Relaxed point defects in Ca2SiS4 (Pnma)

Each is one defect in a periodic cell, named by the atoms that it adds and removes. Nearby atoms may have rearranged, and its site needn't be the most stable one. Unless it was free, the lattice is the bulk crystal's, which may come from another functional.

One S vacancy (Ca16S31Si8, charge -2), loosely relaxed in r2SCAN:
55
Lattice="0 8.192 -6.2183 0 8.192 6.2183 13.5813 0 0" pbc="T T T"
S 8.969 7.823 -4.675
S 5.39 10.24 -4.65
S 12.525 10.244 -4.656
S 2.26 7.833 -4.553
S 12.883 6.079 -4.543
Si 1.273 6.093 -3.768
Ca 2.855 10.24 -3.175
Ca 6.838 4.051 -3.063
Ca 6.725 8.195 -3.055
Ca 6.727 12.287 -3.055
Ca 10.532 6.112 -2.939
Si 12.705 10.242 -2.483
S 11.422 8.537 -1.83
S 11.42 11.947 -1.831
S 1.346 6.092 -1.655
S 7.978 6.16 -1.468
S 7.976 14.325 -1.468
S 4.51 3.726 -1.447
S 11.163 3.933 -1.36
S 4.426 8.581 -1.419
S 4.425 11.901 -1.42
S 7.483 10.242 -1.301
S 7.509 2.049 -1.248
Si 5.49 2.049 -0.551
Si 5.481 10.241 -0.547
Ca 0.073 8.167 -0.21
Ca 0.071 12.317 -0.213
Ca 13.546 4.068 -0.066
Ca 3.734 6.114 -0.109
Ca 3.734 14.366 -0.108
Ca 10.239 10.243 0.079
Ca 9.987 2.051 0.29
Si 8.041 6.161 0.649
Si 8.041 14.322 0.649
S 12.805 10.245 1.058
S 9.062 7.864 1.445
S 9.064 12.622 1.444
S 8.974 4.471 1.544
S 6.041 6.197 1.453
S 6.04 14.283 1.453
S 2.336 7.835 1.591
S 5.446 10.241 1.564
S 2.335 12.647 1.591
S 2.26 4.457 1.666
S 12.883 6.213 1.676
Si 1.274 6.197 2.451
Ca 2.874 10.24 3.044
Ca 6.835 8.24 3.155
Ca 10.53 6.185 3.28
Si 11.868 10.24 3.597
S 0.464 10.24 4.354
S 1.345 6.2 4.563
S 4.51 8.564 4.772
S 11.162 8.356 4.864
Ca 13.546 8.223 6.155

One S vacancy (Ca16S31Si8, charge -1, atomic moments summing to 0.4 μB), relaxed in r2SCAN:
55
Lattice="0 8.192 -6.2183 0 8.192 6.2183 13.5813 0 0" pbc="T T T"
S 9.015 7.834 -4.759
S 12.452 10.241 -4.601
S 12.847 6.096 -4.534
S 2.239 7.833 -4.532
Si 1.238 6.118 -3.715
Ca 2.957 10.241 -3.215
Ca 6.828 4.077 -3.089
Ca 6.752 8.191 -3.099
Ca 6.751 12.292 -3.099
Ca 10.522 6.162 -2.98
Si 12.652 10.24 -2.376
S 11.297 3.756 -1.671
S 11.365 8.537 -1.745
S 11.369 11.947 -1.745
S 1.246 6.154 -1.592
S 8.023 6.154 -1.512
S 8.023 14.33 -1.512
S 4.538 3.737 -1.439
S 4.451 8.569 -1.436
S 7.471 10.243 -1.361
S 4.449 11.914 -1.436
S 7.53 2.05 -1.31
Si 5.524 2.05 -0.569
Si 5.482 10.242 -0.578
Ca 3.678 6.129 -0.104
Ca 13.555 8.245 -0.077
Ca 13.557 12.237 -0.076
Ca 3.678 14.353 -0.103
Ca 13.546 0.024 0.009
Ca 13.548 4.073 0.01
Ca 9.997 10.243 -0.002
Ca 9.994 2.051 0.18
Si 8.044 6.156 0.604
Si 8.045 14.327 0.604
S 6.048 6.173 1.4
S 9.058 7.841 1.432
S 9.06 12.643 1.433
S 6.049 14.308 1.4
S 9.015 4.458 1.46
S 5.507 10.241 1.533
S 12.392 10.241 1.508
S 5.445 2.049 1.55
S 2.264 7.851 1.644
S 2.265 12.634 1.646
S 2.241 4.458 1.687
S 12.847 6.195 1.684
Si 1.239 6.174 2.504
Ca 3.05 10.24 3.015
Ca 6.827 8.214 3.129
Ca 10.52 6.132 3.237
Si 12.302 10.242 3.678
S 11.294 8.536 4.546
S 0.718 10.241 4.492
S 1.247 6.139 4.627
S 4.538 8.554 4.78

One Ca vacancy (Ca15S32Si8, charge -1, atomic moments summing to 0.6 μB), relaxed in r2SCAN:
55
Lattice="0 8.192 -6.2183 0 8.192 6.2183 13.5813 0 0" pbc="T T T"
Ca 0.021 8.215 -6.134
S 9.051 7.817 -4.795
S 12.249 10.243 -4.633
S 12.844 6.075 -4.523
S 2.27 7.77 -4.48
Si 1.262 6.084 -3.728
Ca 6.743 8.231 -3.163
Ca 6.793 4.114 -3.101
Ca 10.515 6.146 -2.998
Si 12.333 10.242 -2.511
S 0.736 10.242 -1.835
S 11.325 3.738 -1.66
S 11.283 8.557 -1.677
S 11.283 11.927 -1.677
S 1.232 6.073 -1.602
S 8.039 6.179 -1.538
S 8.04 14.305 -1.539
S 7.549 2.051 -1.438
S 4.562 3.742 -1.423
S 4.548 8.568 -1.392
S 7.528 10.243 -1.378
S 4.545 11.913 -1.392
Si 5.576 2.05 -0.563
Si 5.549 10.242 -0.563
Ca 3.647 6.136 -0.083
Ca 0.029 8.231 -0.093
Ca 0.028 12.255 -0.094
Ca 3.647 14.343 -0.086
Ca 9.856 2.051 0.101
Ca 0.018 4.079 0.084
Ca 9.892 10.243 0.122
Si 8.049 6.158 0.575
Si 8.05 14.325 0.574
S 9.051 4.474 1.423
S 6.057 6.158 1.359
S 9.052 7.837 1.438
S 9.053 12.647 1.439
S 6.058 14.324 1.358
S 5.571 2.05 1.512
S 5.558 10.241 1.548
S 2.243 7.916 1.647
S 12.339 10.243 1.59
S 2.242 12.566 1.647
S 2.264 4.519 1.738
S 12.842 6.221 1.695
Si 1.261 6.206 2.49
Ca 3.093 10.241 3.044
Ca 6.742 4.061 3.056
Ca 6.793 8.178 3.118
Ca 10.515 6.148 3.22
Si 12.327 10.242 3.704
S 0.723 10.242 4.522
S 1.232 6.219 4.617
S 11.326 8.554 4.559
S 4.562 8.55 4.796

One Si vacancy (Ca16S32Si7, charge -4), relaxed in r2SCAN:
55
Lattice="0 8.192 -6.2183 0 8.192 6.2183 13.5813 0 0" pbc="T T T"
Ca 13.535 8.197 -6.212
S 9.137 7.63 -4.804
S 2.155 7.872 -4.555
S 12.335 10.24 -4.574
S 12.805 6.128 -4.49
Si 1.228 6.188 -3.684
Ca 6.775 8.224 -3.06
Ca 6.778 12.253 -3.063
Ca 10.461 6.047 -2.978
Ca 3.321 10.244 -2.895
S 8.485 10.238 -2.598
Si 12.38 10.239 -2.459
S 4.495 8.161 -1.699
S 0.781 10.239 -1.653
S 4.498 12.328 -1.706
S 11.215 3.698 -1.56
S 1.147 6.136 -1.568
S 11.455 8.496 -1.641
S 11.455 11.982 -1.642
S 8.065 6.152 -1.544
S 8.068 14.324 -1.543
S 4.478 3.742 -1.353
S 7.511 2.048 -1.246
Si 5.487 2.048 -0.534
Ca 9.657 10.24 -0.231
Ca 3.723 6.214 -0.143
Ca 3.72 14.265 -0.142
Ca 13.533 4.09 0.005
Ca 0.033 8.218 0.073
Ca 0.029 12.26 0.075
Ca 9.637 2.048 0.629
Si 8.056 6.258 0.561
Si 8.054 14.221 0.562
S 9.141 4.659 1.414
S 6.102 6.143 1.373
S 9.027 7.972 1.408
S 9.027 12.508 1.407
S 6.1 14.335 1.373
S 5.474 2.046 1.545
S 12.202 10.239 1.63
S 2.151 4.413 1.661
S 12.805 6.161 1.727
S 2.239 7.806 1.742
S 5.579 10.237 1.668
S 2.237 12.669 1.741
Si 1.227 6.097 2.536
Ca 3.269 10.238 2.963
Ca 6.683 8.287 3.081
Ca 6.682 12.19 3.079
Ca 10.462 6.243 3.241
Si 12.225 10.239 3.748
S 0.667 10.238 4.469
S 1.144 6.149 4.651
S 11.216 8.588 4.661
S 4.478 8.545 4.866

One Si vacancy (Ca16S32Si7, charge -3, atomic moments summing to 0.6 μB), relaxed in r2SCAN:
55
Lattice="0 8.192 -6.2183 0 8.192 6.2183 13.5813 0 0" pbc="T T T"
Ca 13.546 8.203 -6.206
S 9.126 7.627 -4.817
S 12.353 10.24 -4.571
S 12.823 6.142 -4.467
S 2.202 7.857 -4.528
Si 1.24 6.173 -3.666
Ca 6.825 8.246 -3.102
Ca 6.817 12.232 -3.103
Ca 10.45 6.045 -2.973
Ca 3.216 10.25 -3.017
S 8.504 10.24 -2.617
Si 12.381 10.239 -2.456
S 4.487 12.202 -1.655
S 11.222 3.704 -1.553
S 1.191 6.141 -1.55
S 8.023 6.157 -1.552
S 4.492 8.301 -1.627
S 11.454 8.494 -1.645
S 0.782 10.239 -1.639
S 11.455 11.985 -1.645
S 1.187 14.337 -1.552
S 8.025 14.319 -1.55
S 4.48 3.744 -1.365
S 7.509 2.047 -1.247
Si 5.486 2.045 -0.546
Ca 9.673 10.24 -0.234
Ca 3.72 6.183 -0.104
Ca 3.719 14.286 -0.112
Ca 13.539 4.086 0.01
Ca 0.016 8.22 0.09
Ca 0.014 12.259 0.091
Ca 9.657 2.049 0.626
Si 8.044 6.263 0.555
Si 8.043 14.217 0.556
S 9.127 4.662 1.402
S 6.085 6.152 1.384
S 9.01 7.976 1.4
S 9.011 12.504 1.398
S 6.083 14.326 1.386
S 5.451 2.044 1.54
S 5.542 10.228 1.58
S 12.196 10.24 1.636
S 2.187 4.428 1.683
S 12.819 6.149 1.75
S 2.252 7.808 1.739
S 2.251 12.667 1.74
Si 1.235 6.113 2.551
Ca 3.25 10.234 2.964
Ca 6.686 8.316 3.064
Ca 6.688 12.156 3.058
Ca 10.45 6.243 3.247
Si 12.225 10.239 3.755
S 0.674 10.239 4.468
S 11.224 8.583 4.668
S 4.48 8.538 4.856

One interstitial S atom (Ca16S33Si8, charge -2), relaxed in r2SCAN:
57
Lattice="0 8.192 -6.2183 0 8.192 6.2183 13.5813 0 0" pbc="T T T"
S 9.207 7.547 -5.064
S 12.491 10.22 -4.667
S 2.207 7.811 -4.564
S 12.852 6.07 -4.506
Si 1.237 6.132 -3.67
Ca 7.094 8.43 -3.265
Ca 3.033 10.203 -3.251
S 9.133 10.24 -3.333
Ca 10.442 6.049 -3.095
Si 12.372 10.212 -2.553
S 11.259 3.716 -1.691
S 7.984 6.287 -1.68
S 11.496 8.44 -1.72
S 0.77 10.184 -1.714
S 11.544 12.006 -1.714
S 1.232 6.136 -1.561
S 7.475 2.051 -1.379
S 4.47 3.733 -1.438
S 4.338 8.49 -1.449
S 4.107 11.875 -1.326
S 7.06 10.348 -1.222
Si 5.486 2.044 -0.604
Si 5.133 10.223 -0.488
Ca 9.683 10.249 -0.508
Ca 3.717 6.142 -0.094
Ca 3.717 14.317 -0.068
Ca 13.521 4.109 -0.024
Ca 0.028 8.206 0.041
Ca 0.116 12.219 0.012
Ca 13.508 16.33 -0.025
Ca 9.857 2.038 0.313
Si 8.09 6.358 0.435
Si 8.065 14.131 0.452
S 9.267 4.765 1.122
S 6.139 6.1 1.305
S 8.966 8.078 1.34
S 8.961 12.411 1.345
S 6.116 14.373 1.328
S 5.433 2.061 1.493
S 12.269 10.237 1.54
S 5.274 10.189 1.635
S 2.232 4.447 1.653
S 12.855 6.153 1.738
S 2.282 7.808 1.713
S 2.294 12.656 1.758
Si 1.258 6.126 2.533
Ca 7.161 3.897 2.851
Ca 10.447 6.218 3.15
Ca 6.729 8.174 3.069
Ca 2.972 10.217 3.098
Ca 6.711 12.284 3.055
Si 12.235 10.231 3.642
S 7.971 6 4.548
S 11.251 8.553 4.526
S 0.631 10.219 4.498
S 1.263 6.145 4.643
S 4.481 8.532 4.798

One interstitial S atom (Ca16S33Si8, charge -1, atomic moments summing to 0.6 μB), loosely relaxed in r2SCAN:
57
Lattice="0 8.192 -6.2183 0 8.192 6.2183 13.5813 0 0" pbc="T T T"
S 9.189 7.618 -4.977
S 2.239 7.806 -4.581
S 12.85 6.096 -4.516
Si 1.25 6.13 -3.708
S 8.996 10.587 -3.573
Ca 7.019 8.4 -3.283
Ca 3.029 10.212 -3.246
Ca 10.459 6.064 -3.054
Ca 6.846 12.138 -3.131
Si 12.358 10.253 -2.567
S 11.345 8.543 -1.761
S 11.269 3.705 -1.712
S 0.747 10.181 -1.717
S 11.494 12.007 -1.692
S 1.23 6.135 -1.598
S 7.983 6.249 -1.628
S 7.995 14.223 -1.603
S 4.422 8.498 -1.491
S 7.452 2.049 -1.39
S 4.444 3.717 -1.449
S 4.412 11.887 -1.432
S 7.288 10.175 -1.151
Si 5.461 2.034 -0.611
Si 5.304 10.169 -0.514
Ca 3.704 6.144 -0.12
Ca 9.834 10.292 -0.147
Ca 3.725 14.307 -0.111
Ca 13.544 4.098 -0.039
Ca 13.539 8.171 -0.014
Ca 0.086 12.244 0.002
Ca 9.868 1.994 0.137
Si 8.045 6.272 0.486
Si 8.056 14.192 0.513
S 9.236 4.641 1.186
S 6.095 6.086 1.347
S 9.003 7.951 1.395
S 8.968 12.488 1.428
S 6.096 14.39 1.357
S 5.395 2.039 1.486
S 12.448 2.041 1.541
S 12.27 10.23 1.53
S 2.242 4.45 1.643
S 5.316 10.203 1.601
S 12.837 6.132 1.717
S 2.235 7.819 1.651
S 2.295 12.643 1.7
Si 1.247 6.129 2.503
Ca 2.98 10.201 3.043
Ca 6.738 8.172 3.083
Ca 6.689 12.299 3.09
Ca 10.453 6.156 3.174
Si 12.251 10.216 3.639
S 11.285 8.518 4.497
S 0.648 10.222 4.465
S 1.271 6.134 4.615
S 4.475 8.523 4.767
Ca 13.548 8.151 6.183

One interstitial Ca atom (Ca17S32Si8, charge +1, atomic moments summing to 0.4 μB), relaxed in r2SCAN:
57
Lattice="0 8.192 -6.2183 0 8.192 6.2183 13.5813 0 0" pbc="T T T"
S 9.049 7.85 -4.807
S 12.337 10.24 -4.641
S 12.826 6.135 -4.463
S 2.213 7.947 -4.549
Si 1.235 6.179 -3.707
Ca 6.81 8.198 -3.118
Ca 10.456 6.176 -3.002
Ca 3.081 10.232 -2.872
Si 12.28 10.239 -2.518
S 11.253 3.736 -1.715
S 11.29 8.549 -1.671
S 0.67 10.238 -1.665
S 11.292 11.93 -1.671
S 1.271 6.167 -1.594
S 4.537 3.709 -1.473
S 8.021 6.135 -1.54
S 8.02 14.344 -1.541
S 7.587 2.048 -1.434
S 4.627 8.524 -1.365
S 7.584 10.241 -1.412
S 4.621 11.95 -1.366
Si 5.653 2.046 -0.631
Si 5.629 10.239 -0.562
Ca 3.72 6.127 -0.116
Ca 3.722 14.348 -0.115
Ca 13.424 4.16 -0.032
Ca 13.557 8.174 0.014
Ca 13.558 12.302 0.014
Ca 13.423 16.317 -0.031
Ca 2.827 2.044 0.091
Ca 9.896 2.049 0.134
Ca 9.896 10.241 0.138
Si 8.048 6.128 0.569
Si 8.048 14.35 0.568
S 9.048 4.436 1.413
S 6.063 6.121 1.378
S 9.067 7.806 1.408
S 9.067 12.673 1.409
S 6.063 14.356 1.379
S 5.455 2.045 1.476
S 5.608 10.239 1.546
S 12.376 10.238 1.61
S 2.21 4.339 1.666
S 2.28 7.757 1.658
S 2.28 12.718 1.656
S 12.828 6.15 1.756
Si 1.236 6.104 2.511
Ca 3.072 10.24 2.809
Ca 6.806 4.089 3.1
Ca 6.825 8.171 3.065
Ca 6.824 12.308 3.065
Ca 10.455 6.113 3.217
Si 12.275 10.239 3.711
S 11.253 8.55 4.506
S 0.752 10.237 4.498
S 1.273 6.115 4.624
S 4.539 8.575 4.745

One interstitial Si atom (Ca16S32Si9, charge +4), loosely relaxed in r2SCAN:
57
Lattice="0 8.192 -6.2183 0 8.192 6.2183 13.5813 0 0" pbc="T T T"
S 9.017 7.78 -4.79
S 2.254 7.902 -4.71
S 12.894 6.171 -4.382
Si 1.354 6.253 -3.72
Ca 6.561 4.176 -3.144
Ca 10.486 6.209 -3.062
Ca 6.746 8.209 -3.148
Ca 3.069 10.102 -3.141
Ca 6.609 12.265 -2.961
Si 12.177 10.427 -2.396
S 11.141 8.714 -1.758
S 0.6 10.307 -1.772
S 8.138 6.162 -1.581
S 1.484 6.488 -1.624
S 11.249 12.098 -1.543
S 8.02 14.297 -1.527
S 7.297 2.182 -1.43
S 4.214 3.697 -1.401
S 11.767 3.977 -1.379
S 4.553 8.5 -1.403
S 7.489 10.23 -1.411
S 4.413 11.849 -1.356
Si 5.324 2.032 -0.585
Ca 1.146 4.025 -0.629
Si 5.523 10.203 -0.57
Ca 3.659 14.317 -0.173
Ca 13.395 8.205 -0.128
Ca 3.91 6.229 -0.01
Ca 13.516 16.293 0.023
Ca 9.457 1.841 0.072
Ca 0.012 12.277 0.131
Ca 9.728 10.352 0.159
Si 8.248 6.298 0.474
Si 7.981 14.29 0.593
Si 11.573 4.204 0.779
S 9.475 4.473 1.298
S 5.989 14.392 1.326
S 6.358 6.002 1.35
S 5.467 2.058 1.521
S 12.725 5.856 1.498
S 9.234 7.859 1.461
S 5.602 10.169 1.532
S 8.957 12.647 1.535
S 12.147 2.3 1.561
S 2.002 7.745 1.607
S 12.181 10.361 1.719
S 2.285 12.686 1.746
S 2.452 4.407 1.752
Si 1.351 5.988 2.538
Ca 3.136 10.139 2.808
Ca 6.814 8.179 3.136
Ca 10.494 6.291 3.43
Si 12.417 10.15 3.763
S 0.815 9.875 4.372
S 1.055 6.056 4.582
S 4.451 8.51 4.712
S 11.221 8.682 4.668

One interstitial Si atom (Ca16S32Si9, charge +3, atomic moments summing to 0.5 μB), relaxed in r2SCAN:
57
Lattice="0 8.192 -6.2183 0 8.192 6.2183 13.5813 0 0" pbc="T T T"
S 9.036 7.76 -4.758
S 2.265 7.893 -4.653
S 12.889 6.162 -4.435
Si 1.335 6.214 -3.732
Ca 3.108 10.165 -3.179
Ca 6.622 4.14 -3.12
Ca 6.768 8.186 -3.111
Ca 10.502 6.164 -3.024
Ca 6.677 12.253 -2.999
Si 12.18 10.452 -2.466
S 0.61 10.313 -1.852
S 11.174 8.718 -1.814
S 1.418 6.37 -1.625
S 11.566 3.846 -1.464
S 8.115 6.113 -1.539
S 11.253 12.093 -1.542
S 8.019 14.305 -1.509
S 7.376 2.127 -1.434
S 4.33 3.709 -1.399
S 4.539 8.528 -1.42
S 7.501 10.219 -1.389
S 4.465 11.881 -1.376
Si 5.4 2.039 -0.583
Si 5.526 10.216 -0.569
Ca 0.791 4.071 -0.355
Ca 3.7 14.337 -0.15
Ca 3.843 6.221 -0.064
Ca 13.449 8.212 -0.134
Ca 9.559 1.79 0.046
Ca 13.573 16.309 -0.012
Ca 0.043 12.28 0.07
Ca 9.771 10.3 0.15
Si 8.155 6.201 0.534
Si 8.006 14.277 0.61
Si 11.369 4.386 0.726
S 9.203 4.379 1.423
S 6.229 6.046 1.378
S 9.183 7.797 1.447
S 6.02 14.363 1.364
S 5.526 2.038 1.525
S 12.1 2.447 1.504
S 5.587 10.185 1.533
S 8.988 12.619 1.522
S 12.835 5.912 1.562
S 2.094 7.817 1.607
S 12.245 10.276 1.632
S 2.304 12.683 1.703
S 2.482 4.474 1.76
Si 1.354 6.074 2.543
Ca 3.138 10.187 2.876
Ca 6.797 8.173 3.126
Ca 10.481 6.26 3.398
Si 12.397 10.158 3.709
S 0.8 10.015 4.4
S 1.175 6.104 4.62
S 11.285 8.603 4.614
S 4.483 8.527 4.74

S in place of one Ca atom (Ca15S33Si8, charge -2), relaxed in r2SCAN:
56
Lattice="0 8.192 -6.2183 0 8.192 6.2183 13.5813 0 0" pbc="T T T"
S 8.847 7.935 -4.805
S 12.369 10.259 -4.612
S 2.421 7.829 -4.489
S 13.049 5.859 -3.921
Si 1.599 6.149 -3.601
Ca 10.494 6.3 -3.198
Ca 3.017 10.267 -3.193
Ca 6.795 4.107 -3.111
Ca 6.653 8.173 -3.127
Ca 6.865 12.269 -3.116
Si 12.308 10.299 -2.548
S 11.315 3.808 -1.685
S 11.345 8.576 -1.679
S 0.696 10.365 -1.673
S 11.243 11.942 -1.688
S 8.033 6.169 -1.552
S 4.533 3.738 -1.451
S 1.474 6.096 -1.497
S 4.587 11.948 -1.454
S 8.064 14.34 -1.54
S 4.492 8.597 -1.388
S 7.532 10.19 -1.394
S 7.548 2.106 -1.348
Si 5.552 2.07 -0.592
Si 5.553 10.261 -0.574
Ca 3.661 14.389 -0.182
Ca 3.816 6.134 -0.055
Ca 0.052 3.981 -0.036
Ca 0.051 8.239 -0.011
Ca 13.462 12.538 -0.013
Ca 10.009 2.042 0.096
Ca 9.922 10.256 0.112
Si 8.104 6.148 0.562
Si 8 14.361 0.572
S 12.193 14.936 0.639
S 6.009 14.292 1.349
S 9.109 4.474 1.416
S 6.138 6.163 1.423
S 9.11 7.828 1.396
S 9.008 12.678 1.419
S 5.505 2.085 1.523
S 5.56 10.243 1.538
S 12.349 10.325 1.523
S 2.339 4.431 1.616
S 2.338 7.818 1.633
S 2.41 12.639 1.623
S 12.935 6.124 1.655
Si 1.336 6.117 2.496
Ca 3.004 10.219 3.03
Ca 6.902 8.238 3.122
Ca 10.616 6.186 3.233
Si 12.287 10.278 3.661
S 11.082 8.675 4.332
S 0.66 10.153 4.449
S 1.336 6.157 4.555
S 4.599 8.567 4.75

S in place of one Ca atom (Ca15S33Si8, charge -4), loosely relaxed in r2SCAN:
56
Lattice="0 8.192 -6.2183 0 8.192 6.2183 13.5813 0 0" pbc="T T T"
Ca 0.508 8.461 -5.908
S 9.035 7.823 -4.759
S 12.238 10.244 -4.588
S 12.96 6.194 -4.436
S 2.533 7.52 -4.183
Si 1.346 5.938 -3.567
Ca 6.654 8.185 -3.099
Ca 6.652 12.297 -3.099
Ca 10.554 6.152 -3.04
Si 12.314 10.244 -2.479
S 10.971 3.744 -1.738
S 11.256 8.547 -1.677
S 0.687 10.243 -1.725
S 11.256 11.939 -1.676
S 8.081 6.171 -1.552
S 8.079 14.312 -1.551
S 7.605 2.048 -1.451
S 4.804 3.857 -1.423
S 1.184 5.961 -1.434
S 7.485 10.242 -1.443
S 4.563 8.525 -1.317
S 4.562 11.956 -1.317
Si 5.611 2.049 -0.564
Si 5.505 10.241 -0.533
Ca 3.656 6.236 -0.01
Ca 13.537 8.196 0.016
Ca 9.769 10.243 0.015
Ca 13.536 12.292 0.016
Ca 3.656 14.246 -0.01
S 2.482 2.055 0.162
Ca 9.814 2.05 0.151
Ca 0.506 3.837 0.311
Si 8.07 6.137 0.556
Si 8.07 14.345 0.557
S 6.102 6.186 1.375
S 9.128 7.804 1.363
S 9.131 12.679 1.363
S 6.103 14.294 1.376
S 5.823 2.048 1.506
S 9.037 4.468 1.46
S 12.072 10.243 1.486
S 5.628 10.24 1.578
S 12.959 6.106 1.783
S 2.166 8.125 1.766
S 2.163 12.361 1.768
S 2.529 4.773 2.036
Si 1.346 6.358 2.651
Ca 6.917 8.225 3.073
Ca 6.92 12.256 3.073
Ca 10.552 6.144 3.18
Si 11.92 10.241 3.615
Ca 2.898 10.24 3.681
S 0.251 10.245 4.399
S 10.977 8.545 4.487
S 1.186 6.336 4.784
S 4.802 8.433 4.797

S in place of one Ca atom (Ca15S33Si8, charge -1, atomic moments summing to 0.6 μB), loosely relaxed in r2SCAN:
56
Lattice="0 8.192 -6.2183 0 8.192 6.2183 13.5813 0 0" pbc="T T T"
S 8.963 7.894 -4.762
S 12.311 10.168 -4.61
S 2.47 7.808 -4.471
S 12.978 6.135 -4.175
Si 1.561 6.17 -3.609
Ca 3.062 10.251 -3.197
Ca 6.696 8.19 -3.134
Ca 6.85 12.279 -3.092
Ca 10.417 6.206 -2.983
Si 12.293 10.245 -2.525
S 11.389 3.831 -1.68
S 0.698 10.28 -1.706
S 11.276 11.937 -1.69
S 11.326 8.548 -1.635
S 4.514 3.734 -1.456
S 1.366 6.092 -1.522
S 7.981 6.151 -1.529
S 8.095 14.349 -1.528
S 7.527 2.1 -1.365
S 4.509 8.577 -1.397
S 7.53 10.202 -1.376
S 4.567 11.936 -1.437
Si 5.535 2.069 -0.59
Si 5.545 10.248 -0.567
Ca 3.671 14.363 -0.167
Ca 3.779 6.132 -0.082
Ca 13.553 12.422 -0.076
Ca 0.091 3.929 -0.018
Ca 0.029 8.208 0.034
Ca 9.943 2.07 0.067
Ca 9.902 10.258 0.134
S 12.544 15.486 0.454
Si 8.068 6.143 0.586
Si 8.048 14.368 0.584
S 6.048 14.313 1.342
S 9.094 4.473 1.427
S 6.102 6.151 1.433
S 9.079 7.829 1.403
S 9.07 12.69 1.439
S 5.524 2.087 1.524
S 5.537 10.235 1.543
S 12.369 10.36 1.518
S 2.341 4.412 1.628
S 2.296 12.621 1.637
S 12.915 6.062 1.659
S 2.31 7.792 1.651
Si 1.315 6.084 2.495
Ca 3.011 10.194 3.037
Ca 6.864 8.221 3.129
Ca 6.775 12.289 3.087
Ca 10.585 6.197 3.208
Si 12.325 10.283 3.653
S 11.084 8.707 4.312
S 0.674 10.103 4.466
S 1.305 6.119 4.568
S 4.578 8.557 4.771

S in place of one Ca atom (Ca15S33Si8, charge -3, atomic moments summing to 0.6 μB), loosely relaxed in r2SCAN:
56
Lattice="0 8.192 -6.2183 0 8.192 6.2183 13.5813 0 0" pbc="T T T"
Ca 0.258 8.346 -6.044
S 9.042 7.829 -4.71
S 12.247 10.244 -4.572
S 12.901 6.136 -4.461
S 2.397 7.628 -4.305
Si 1.311 6 -3.624
Ca 6.673 8.199 -3.057
Ca 6.671 12.285 -3.057
Ca 10.552 6.141 -2.979
Si 12.334 10.243 -2.46
S 11.274 8.551 -1.65
S 0.715 10.242 -1.736
S 11.276 11.935 -1.65
S 11.191 3.75 -1.596
S 7.679 2.051 -1.45
S 1.207 6.013 -1.493
S 8.087 6.157 -1.5
S 8.086 14.328 -1.5
S 4.798 3.817 -1.373
S 7.472 10.243 -1.369
S 4.544 8.521 -1.315
S 4.542 11.96 -1.314
Si 5.714 2.05 -0.553
Si 5.467 10.241 -0.523
S 2.177 2.051 -0.072
Ca 3.658 6.207 -0.012
Ca 13.576 8.211 -0.006
Ca 13.576 12.274 -0.006
Ca 3.658 14.275 -0.012
Ca 9.788 10.244 0.053
Ca 9.851 2.051 0.214
Ca 0.257 3.948 0.174
Si 8.07 6.134 0.61
Si 8.07 14.35 0.61
S 6.093 6.168 1.412
S 9.117 7.813 1.426
S 9.118 12.672 1.427
S 6.093 14.314 1.412
S 5.721 2.049 1.521
S 9.042 4.463 1.51
S 12.092 10.242 1.549
S 5.563 10.241 1.609
S 2.213 8.036 1.73
S 2.211 12.447 1.732
S 12.9 6.159 1.758
S 2.394 4.663 1.912
Si 1.311 6.293 2.594
Ca 6.886 8.212 3.094
Ca 6.886 12.272 3.095
Ca 10.55 6.154 3.239
Ca 3.101 10.24 3.41
Si 12.048 10.242 3.67
S 0.484 10.245 4.248
S 11.195 8.541 4.624
S 1.21 6.282 4.725
S 4.799 8.474 4.846

Ca in place of one S atom (Ca17S31Si8, charge +2), relaxed in r2SCAN:
56
Lattice="0 8.192 -6.2183 0 8.192 6.2183 13.5813 0 0" pbc="T T T"
S 8.965 7.868 -4.71
S 12.499 10.242 -4.537
S 12.8 6.136 -4.383
S 2.172 7.972 -4.443
Si 1.193 6.195 -3.611
Ca 6.848 4.091 -3.084
Ca 6.673 8.185 -3.051
Ca 6.671 12.294 -3.051
Ca 10.413 6.228 -2.905
Ca 2.503 10.237 -2.522
Si 12.629 10.241 -2.348
S 11.25 3.724 -1.644
S 11.402 8.564 -1.628
S 11.405 11.919 -1.627
S 7.963 6.147 -1.465
S 1.258 6.228 -1.507
S 1.262 14.256 -1.508
S 7.961 14.333 -1.465
S 4.477 3.684 -1.405
S 7.431 10.241 -1.354
S 7.579 2.048 -1.311
S 4.399 8.572 -1.326
S 4.395 11.907 -1.327
Si 5.636 2.047 -0.55
Si 5.476 10.242 -0.516
Ca 13.38 4.178 0.044
Ca 3.723 6.13 -0.043
Ca 3.725 14.351 -0.043
Ca 13.383 16.308 0.043
Ca 13.485 8.171 0.102
Ca 9.874 10.242 0.074
Ca 13.489 12.313 0.1
Ca 2.79 2.051 0.219
Ca 9.942 2.049 0.299
Si 8.025 6.138 0.646
Si 8.025 14.342 0.646
S 5.337 2.046 1.545
S 8.966 4.421 1.51
S 6.031 6.173 1.451
S 9.076 7.804 1.466
S 9.078 12.677 1.466
S 6.032 14.304 1.453
S 5.552 10.239 1.592
S 12.363 10.243 1.646
S 2.239 7.736 1.734
S 2.239 12.749 1.737
S 2.171 4.319 1.775
S 12.8 6.157 1.838
Si 1.194 6.098 2.606
Ca 3.064 10.241 2.83
Ca 6.845 8.195 3.134
Ca 10.411 6.065 3.314
Si 12.258 10.242 3.752
S 11.251 8.568 4.574
S 0.736 10.242 4.566
S 4.475 8.606 4.813
